Relaxed surfaces of Ag2CdSiSe2S2 (C2)

Miller indices refer to the conventional cell with roughly a = 13.1 Å, b = 5.8 Å, c = 5.8 Å, beta = 115.6°. A slab's termination, or an adsorbate's site, needn't be the most stable one. Unless it was free, the lattice is the bulk crystal's, which may come from another functional.

A (100) slab (8 Ag, 4 Cd, 8 S, 8 Se and 4 Si atoms), relaxed in r2SCAN+rVV10 with the first 10 atoms held:
32
Lattice="5.6369 0 0 0 5.6609 0 0 0 37.8668" pbc="T T F"
Si 2.916 0.276 15.996
Cd 0.095 3.106 15.996
S 4.087 4.657 17.239
Se 1.611 1.483 17.439
Ag 5.537 0.087 18.948
Ag 2.719 3.386 18.919
Se 4.43 1.99 20.428
S 1.269 4.477 20.628
Cd 2.913 0.367 21.87
Si 0.098 3.198 21.87
Ag 0.077 0.121 8.372
Se 4.255 2.049 8.651
S 1.516 3.992 8.817
Cd 2.932 0.155 10.073
Si 0.129 3.008 10.121
S 1.233 1.656 11.361
Se 4.531 4.287 11.575
Ag 2.774 2.833 12.926
Ag 5.588 0.506 13.188
Se 1.659 4.683 14.549
S 4.04 1.601 14.758
S 1.222 1.872 23.109
Se 4.478 4.451 23.317
Ag 2.769 2.968 24.679
Ag 5.593 0.64 24.941
Se 1.713 4.847 26.292
S 4.052 1.818 26.506
Si 2.947 0.465 27.746
Cd 0.113 3.318 27.793
S 4.334 5.142 29.049
Se 1.436 1.424 29.216
Ag 2.895 3.352 29.495
